Crystal record: K2Se2P2TeS (P1)

K2Se2P2TeS was derived from KSeAsS (Cc; itself a constructed crystal) by replacing As by P, then replacing 50% of the S by Te in an ordered pattern.

How was it computed?
Our DFT code relaxed the cell in PBEsol, with our DFT code's soft PAW datasets, plane waves to 420 eV, Gaussian smearing of 0.02 eV. That geometry also served for the hybrid HSE06 (VASP) and TASK (VASP).

Computing times, on virtual CPUs of a shared AMD EPYC server
Method | k-points | One run
PBEsol (our DFT code) | 5×5×5 | 90 s on 1 CPU
TASK (VASP) | 5×5×5 | not given
HSE06 (VASP) | 3×3×3 | not given
One run is the wall time to compute the 8-atom cell from scratch, at fixed geometry with those k-points, plus any analysis of its bands, orbitals and charges, which differs between methods.

Spin-orbit coupling is left out of the properties listed below, though the crystal holds Te. The formation energy's elemental references include orthorhombic P and the S8 molecule. TASK is a meta-GGA for band gaps, whose exchange depends strongly on the kinetic energy density, with LDA correlation.

Where are the atoms?
The crystal is triclinic (P1). Its primitive cell in POSCAR format:
K2Se2P2TeS
1.0
7.5593 -3.034 -0.7637
7.8613 3.7325 -0.7409
-3.1562 -0.1197 5.2491
Te S K P Se
1 1 2 2 2
Direct
0.7788 0.3039 0.4713
0.3289 0.7399 0.9743
0.6637 0.21 0.8164
0.2198 0.7619 0.4125
0.9213 0.5448 0.7386
0.5145 0.8788 0.2088
0.9005 0.6406 0.4376
0.6387 0.8862 0.9488

What does the calculation predict?
Property | Method and value
Band gap (eV) | PBEsol gives 1.26, HSE06 gives 2.07, TASK gives 1.93
Formation energy (eV/atom) | PBEsol gives −0.482
Volume per atom (Å³) | PBEsol gives 32.16
Mean static permittivity | PBEsol gives 9.5
Bulk modulus (GPa) | PBEsol gives 9

In PBEsol the gap is indirect; the conduction edge is mainly P p and Se p. VdW-DF3-opt2 in the program Quantum ESPRESSO has no result, as its relaxation didn't settle in 14 steps. r2SCAN in our DFT code has no result, as its relaxation didn't settle in 14 steps.

What is known of its stability?
At 0 K, PBEsol finds no imaginary vibration at the zone centre.